Relaxed structures: Fm-3m TiN(100) on 6H SiC(10-10)

5 cells of TiN(100) on 1 of SiC(10-10), with [011] along [1-210]; the film is strained by +2.7% and +0.8% in the plane and −0.5% along its normal. The learned potential PET-MAD placed the film on the substrate, for up to three pairs of terminations. DFT then relaxed up to 6 Å on each side of the interface, with the rest of the substrate held and the rest of the film rigid, and the same atoms of each slab alone.

The interface (42 C, 30 N, 42 Si and 30 Ti atoms), relaxed in r2SCAN+rVV10:
144
Lattice="3.0743 0 0 0 15.0858 0 0 0 44.8" pbc="T T F"
C 1.539 1.813 7.123
Si 1.536 0.103 7.194
Si 0 2.552 7.766
C 0.001 14.342 7.777
Si 3.072 12.49 7.874
C 3.072 4.348 7.999
Si 1.535 5.103 8.612
C 1.536 11.892 8.745
C 1.534 6.904 8.867
Si 1.535 10.034 8.886
C 0.001 1.878 9.647
Si 3.071 7.5 9.584
Si 0.001 0.03 9.659
C 3.072 9.418 9.658
Si 1.538 2.534 10.503
C 1.538 4.403 10.528
Si 1.536 12.566 10.544
C 1.538 14.433 10.5
Si 0 5.029 11.387
C 3.074 6.921 11.432
C 3.074 11.932 11.405
Si 3.073 10.047 11.451
Si 1.537 0.019 12.302
C 1.537 1.891 12.299
Si 1.536 7.52 12.292
C 1.536 9.431 12.301
Si 0 2.519 13.185
C 0 4.405 13.185
Si 0 12.574 13.185
C 0 14.459 13.185
Si 1.537 5.031 14.072
C 1.537 6.916 14.072
Si 1.537 10.062 14.072
C 1.537 11.948 14.072
Si 0 0.004 14.96
C 0 1.895 14.96
Si 0 7.547 14.96
C 0 9.438 14.96
Si 1.537 2.519 15.847
C 1.537 4.405 15.847
Si 1.537 12.574 15.847
C 1.537 14.459 15.847
Si 0 5.031 16.735
C 0 6.916 16.735
Si 0 10.062 16.735
C 0 11.948 16.735
Si 1.537 0.004 17.622
C 1.537 1.895 17.622
Si 1.537 7.547 17.622
C 1.537 9.438 17.622
Si 0 2.519 18.509
C 0 4.405 18.509
Si 0 12.574 18.509
C 0 14.459 18.509
Si 1.537 5.031 19.397
C 1.537 6.916 19.397
Si 1.537 10.062 19.397
C 1.537 11.948 19.397
C 0 1.878 20.284
Si 0 7.551 20.281
C 0 9.433 20.269
Si 0 15.059 20.303
Si 1.537 2.498 21.148
C 1.537 4.383 21.155
Si 1.537 12.571 21.216
C 1.537 14.454 21.181
Si 0 5.002 22.026
Si 0 10.068 22.033
C 0 6.88 22.072
C 0 11.947 22.123
C 1.537 1.841 22.942
Si 1.537 7.502 22.947
C 1.537 9.394 22.882
Si 1.537 15.038 23.023
Si 0 2.456 23.745
C 0 4.321 23.771
C 0 14.484 23.831
Si 0 12.643 23.994
Si 1.537 10.135 24.59
Si 1.537 4.774 24.714
C 1.537 6.722 24.791
C 1.537 11.962 24.829
C 0 9.347 25.36
Si 0 7.553 25.459
Ti 1.537 12.295 27.014
N 0 1.631 27.134
Ti 1.537 3.156 27.132
Ti 1.538 0.165 27.207
N 0 4.607 27.244
N 0 7.492 27.219
Ti 1.537 9.448 27.167
N 0 13.774 27.166
Ti 1.538 5.984 27.301
N 0 10.895 27.322
N 1.538 0.157 29.217
N 1.538 3.135 29.239
N 1.537 9.232 29.217
Ti 0 1.65 29.264
Ti 0 4.626 29.315
N 1.537 6.144 29.279
Ti 0 7.711 29.269
Ti 0 10.779 29.309
N 1.537 12.267 29.277
Ti 0 13.742 29.276
Ti 1.538 0.155 31.344
Ti 1.538 9.215 31.349
N 0.001 1.658 31.379
Ti 1.538 3.163 31.367
N 0.001 4.669 31.399
Ti 1.538 6.183 31.36
N 0.001 7.694 31.367
N 0.001 10.724 31.401
Ti 1.538 12.233 31.38
N 0.001 13.739 31.381
N 1.539 0.154 33.452
Ti 3.073 1.663 33.478
N 1.539 3.171 33.452
Ti 3.073 4.681 33.478
N 1.539 6.189 33.452
Ti 3.073 7.698 33.478
N 1.539 9.206 33.452
Ti 3.073 10.715 33.478
N 1.539 12.223 33.452
Ti 3.073 13.732 33.478
Ti 1.538 0.153 35.548
Ti 1.538 3.17 35.548
Ti 1.538 6.188 35.548
Ti 1.538 9.205 35.548
Ti 1.538 12.222 35.548
N 0.003 1.662 35.568
N 0.003 4.679 35.568
N 0.003 7.697 35.568
N 0.003 10.714 35.568
N 0.003 13.731 35.568
Ti 0.003 1.661 37.531
Ti 0.003 4.678 37.531
Ti 0.003 7.696 37.531
Ti 0.003 10.713 37.531
Ti 0.003 13.73 37.531
N 1.542 0.155 37.695
N 1.542 3.172 37.695
N 1.542 6.189 37.695
N 1.542 9.206 37.695
N 1.542 12.223 37.695

The strained slab of Fm-3m TiN(100) alone (30 N and 30 Ti atoms), relaxed in r2SCAN+rVV10:
60
Lattice="3.0743 0 0 0 15.0858 0 0 0 24" pbc="T T F"
N 0.001 1.613 6.727
N 0.001 4.63 6.727
N 0.001 7.647 6.727
N 0.001 10.664 6.727
N 0.001 13.681 6.727
Ti 1.538 0.104 6.886
Ti 1.539 3.121 6.886
Ti 1.537 6.138 6.886
Ti 1.539 9.155 6.886
Ti 1.538 12.172 6.886
N 1.538 0.104 8.847
N 1.538 3.121 8.847
N 1.538 6.138 8.847
N 1.538 9.156 8.847
N 1.538 12.173 8.847
Ti 0.001 1.613 8.881
Ti 0.001 4.63 8.881
Ti 0.001 7.647 8.881
Ti 0.001 10.665 8.881
Ti 0.001 13.681 8.881
Ti 1.538 0.105 10.933
Ti 1.539 3.121 10.933
Ti 1.538 6.139 10.933
Ti 1.538 9.156 10.933
Ti 1.538 12.173 10.933
N 0.001 1.613 10.978
N 0.001 4.63 10.978
N 0.001 7.647 10.979
N 0.001 10.664 10.978
N 0.001 13.681 10.978
N 1.54 0.104 13.037
N 1.54 3.121 13.037
N 1.54 6.139 13.037
N 1.54 9.156 13.037
N 1.54 12.173 13.037
Ti 3.074 1.613 13.063
Ti 3.074 4.631 13.063
Ti 3.074 7.648 13.063
Ti 3.074 10.665 13.063
Ti 3.074 13.682 13.063
Ti 1.538 0.103 15.133
Ti 1.538 3.12 15.133
Ti 1.538 6.138 15.133
Ti 1.538 9.155 15.133
Ti 1.538 12.172 15.133
N 0.003 1.612 15.153
N 0.003 4.63 15.153
N 0.003 7.647 15.153
N 0.003 10.664 15.153
N 0.003 13.681 15.153
Ti 0.003 1.611 17.117
Ti 0.003 4.629 17.117
Ti 0.003 7.646 17.117
Ti 0.003 10.663 17.117
Ti 0.003 13.68 17.117
N 1.542 0.105 17.281
N 1.542 3.122 17.281
N 1.542 6.139 17.281
N 1.542 9.156 17.281
N 1.542 12.174 17.281

The interface (42 C, 30 N, 42 Si and 30 Ti atoms), relaxed in r2SCAN+rVV10:
144
Lattice="3.0743 0 0 0 15.0858 0 0 0 44.8" pbc="T T F"
Si 1.538 5.045 7.093
C 1.537 11.921 7.115
C 1.533 6.829 7.232
Si 1.532 10.199 7.361
Si 3.07 7.479 7.915
C 3.07 9.378 7.948
C 0.001 1.846 8.127
Si 3.073 0.132 8.253
Si 1.537 2.516 8.827
Si 1.536 12.536 8.824
C 1.538 4.379 8.895
C 1.537 14.413 8.854
Si 0.001 5.031 9.76
C 3.073 6.912 9.772
Si 3.073 10.065 9.787
C 3.074 11.944 9.765
Si 1.535 7.527 10.642
C 1.536 9.428 10.645
Si 1.537 0.032 10.685
C 1.537 1.903 10.674
Si 3.074 2.523 11.537
C 0.001 4.409 11.544
Si 3.074 12.567 11.535
C 3.074 14.45 11.534
Si 1.537 5.031 12.427
C 1.537 6.916 12.427
Si 1.537 10.062 12.427
C 1.537 11.948 12.427
Si 0 0.004 13.315
C 0 1.895 13.315
Si 0 7.547 13.315
C 0 9.438 13.315
Si 1.537 2.519 14.202
C 1.537 4.405 14.202
Si 1.537 12.574 14.202
C 1.537 14.459 14.202
Si 0 5.031 15.09
C 0 6.916 15.09
Si 0 10.062 15.09
C 0 11.948 15.09
Si 1.537 0.004 15.977
C 1.537 1.895 15.977
Si 1.537 7.547 15.977
C 1.537 9.438 15.977
Si 0 2.519 16.865
C 0 4.405 16.865
Si 0 12.574 16.865
C 0 14.459 16.865
Si 1.537 5.031 17.752
C 1.537 6.916 17.752
Si 1.537 10.062 17.752
C 1.537 11.948 17.752
Si 0 0.004 18.64
C 0 1.895 18.64
Si 0 7.547 18.64
C 0 9.438 18.64
Si 1.537 2.519 19.527
C 1.537 4.405 19.527
Si 1.537 12.574 19.527
C 1.537 14.459 19.527
Si 0 5.018 20.422
C 0 6.908 20.416
Si 0 10.077 20.407
C 0 11.956 20.403
C 1.537 1.89 21.31
Si 1.537 7.581 21.258
C 1.537 9.449 21.277
Si 1.537 15.079 21.331
Si 3.074 2.506 22.204
C 0 4.397 22.203
Si 3.074 12.575 22.178
C 3.074 14.457 22.233
C 1.537 11.913 23.024
Si 1.537 5.025 23.104
C 1.537 6.889 23.072
Si 1.537 10.05 23.103
Si 0 7.661 23.706
C 0.001 9.382 23.84
C 3.073 1.877 23.998
Si 3.072 15.031 24.077
Si 1.536 2.611 24.817
C 1.536 4.499 24.847
Si 1.535 12.483 24.792
C 1.535 14.351 24.921
Ti 1.527 5.085 26.752
N 3.063 6.708 27.098
Ti 1.525 11.273 27.14
Ti 1.53 14.338 27.074
Ti 1.526 8.258 27.23
N 3.063 9.765 27.17
N 3.065 0.712 27.266
N 3.066 3.683 27.292
N 3.065 12.842 27.29
Ti 1.526 2.147 27.353
Ti 3.064 6.665 29.23
N 1.526 8.23 29.206
N 1.527 11.27 29.249
N 1.528 2.22 29.346
Ti 3.064 3.766 29.313
N 1.527 5.228 29.278
Ti 3.063 9.772 29.276
Ti 3.064 12.794 29.281
N 1.527 14.28 29.311
Ti 3.064 0.669 29.372
Ti 1.527 8.254 31.333
N 3.064 0.703 31.441
Ti 1.527 2.219 31.404
N 3.064 3.744 31.428
Ti 1.527 5.249 31.406
N 3.064 6.739 31.377
N 3.064 9.759 31.394
Ti 1.527 11.25 31.381
N 3.064 12.771 31.415
Ti 1.528 14.297 31.41
Ti 3.063 0.71 33.51
N 1.529 2.218 33.484
Ti 3.063 3.727 33.51
N 1.529 5.235 33.484
Ti 3.063 6.745 33.51
N 1.529 8.252 33.484
Ti 3.063 9.762 33.51
N 1.529 11.27 33.484
Ti 3.063 12.779 33.51
N 1.529 14.287 33.484
N 3.067 0.709 35.6
Ti 1.528 2.217 35.58
N 3.067 3.726 35.6
Ti 1.528 5.234 35.58
N 3.067 6.743 35.6
Ti 1.528 8.252 35.58
N 3.067 9.761 35.6
Ti 1.528 11.269 35.58
N 3.067 12.778 35.6
Ti 1.528 14.286 35.58
Ti 3.067 0.708 37.564
Ti 3.067 3.725 37.564
Ti 3.067 6.742 37.564
Ti 3.067 9.76 37.564
Ti 3.067 12.777 37.564
N 1.532 2.219 37.728
N 1.532 5.236 37.728
N 1.532 8.253 37.728
N 1.532 11.27 37.728
N 1.532 14.287 37.728

The interface (42 C, 30 N, 42 Si and 30 Ti atoms), relaxed in r2SCAN+rVV10:
144
Lattice="3.0743 0 0 0 15.0858 0 0 0 44.8" pbc="T T F"
Si 3.066 12.787 6.882
C 1.531 11.799 7.457
Si 1.53 9.98 7.703
C 1.536 5.955 8.204
C 3.067 9.108 8.176
Si 0.001 0.016 8.411
C 3.073 1.814 8.409
Si 3.071 7.008 8.432
Si 1.535 2.582 9.014
C 1.535 4.7 9.126
C 1.538 14.396 9.238
Si 1.537 12.525 9.297
C 0 11.881 10.137
Si 3.073 5.052 10.212
Si 3.074 9.995 10.173
C 0.001 6.914 10.289
Si 1.538 0.061 11.01
C 1.538 1.963 10.965
C 1.537 9.413 11.026
Si 1.537 7.526 11.086
Si 0 2.513 11.891
C 0 4.388 11.946
Si 0 12.585 11.937
C 0.001 14.475 11.9
Si 1.537 5.031 12.82
C 1.537 6.916 12.82
Si 1.537 10.062 12.82
C 1.537 11.948 12.82
Si 0 0.004 13.708
C 0 1.895 13.708
Si 0 7.547 13.708
C 0 9.438 13.708
Si 1.537 2.519 14.595
C 1.537 4.405 14.595
Si 1.537 12.574 14.595
C 1.537 14.459 14.595
Si 0 5.031 15.483
C 0 6.916 15.483
Si 0 10.062 15.483
C 0 11.948 15.483
Si 1.537 0.004 16.37
C 1.537 1.895 16.37
Si 1.537 7.547 16.37
C 1.537 9.438 16.37
Si 0 2.519 17.258
C 0 4.405 17.258
Si 0 12.574 17.258
C 0 14.459 17.258
Si 1.537 5.031 18.145
C 1.537 6.916 18.145
Si 1.537 10.062 18.145
C 1.537 11.948 18.145
Si 0 0.004 19.032
C 0 1.895 19.032
Si 0 7.547 19.032
C 0 9.438 19.032
Si 1.537 2.519 19.92
C 1.537 4.405 19.92
Si 1.537 12.574 19.92
C 1.537 14.459 19.92
Si 0 5.049 20.772
C 0 6.92 20.789
Si 0 10.085 20.849
C 0 11.966 20.812
C 1.536 1.869 21.672
Si 1.537 7.589 21.657
C 1.538 9.453 21.727
Si 1.537 15.044 21.737
Si 3.074 2.495 22.519
C 3.074 4.378 22.53
Si 0.001 12.545 22.682
C 0 14.447 22.655
Si 1.537 5.02 23.353
C 1.537 6.874 23.393
C 1.538 11.866 23.421
Si 1.538 10.034 23.662
C 3.073 1.924 24.29
Si 0.001 7.536 24.263
C 0.001 9.34 24.425
Si 3.073 15.056 24.478
Si 1.536 2.511 25.103
C 1.536 4.476 25.213
C 1.536 14.65 25.426
Si 3.073 5.481 25.722
Ti 1.536 13.281 27.05
N 3.072 11.716 27.322
Ti 1.535 1.005 27.38
N 3.071 8.644 27.437
Ti 1.533 10.169 27.356
N 3.072 2.502 27.477
Ti 1.535 3.873 27.49
N 3.072 5.59 27.462
Ti 1.534 7.28 27.563
N 3.072 14.606 27.588
N 1.534 10.178 29.41
Ti 3.072 11.711 29.445
N 1.535 1.047 29.519
N 1.535 4.053 29.511
Ti 3.072 5.572 29.548
N 1.535 7.14 29.514
Ti 3.071 8.678 29.53
N 1.535 13.141 29.492
Ti 3.072 14.6 29.534
Ti 3.072 2.537 29.556
Ti 1.535 1.062 31.633
N 3.072 2.576 31.643
Ti 1.535 4.077 31.607
N 3.072 5.603 31.627
Ti 1.535 7.138 31.59
N 3.072 8.639 31.628
Ti 1.535 10.148 31.57
N 3.072 11.65 31.597
Ti 1.535 13.137 31.637
N 3.072 14.641 31.646
N 1.537 1.078 33.698
Ti 3.071 2.588 33.724
N 1.537 4.096 33.698
Ti 3.071 5.605 33.724
N 1.537 7.113 33.698
Ti 3.071 8.622 33.724
N 1.537 10.13 33.698
Ti 3.071 11.639 33.724
N 1.537 13.147 33.698
Ti 3.071 14.656 33.724
Ti 1.535 1.077 35.794
N 0 2.586 35.814
Ti 1.535 4.095 35.794
N 0 5.604 35.814
Ti 1.535 7.112 35.794
N 0 8.621 35.814
Ti 1.535 10.129 35.794
N 0 11.638 35.814
Ti 1.535 13.146 35.794
N 0 14.655 35.814
Ti 0 2.586 37.778
Ti 0 5.603 37.778
Ti 0 8.62 37.778
Ti 0 11.637 37.778
Ti 0 14.654 37.778
N 1.539 1.079 37.942
N 1.539 4.096 37.942
N 1.539 7.113 37.942
N 1.539 10.13 37.942
N 1.539 13.148 37.942
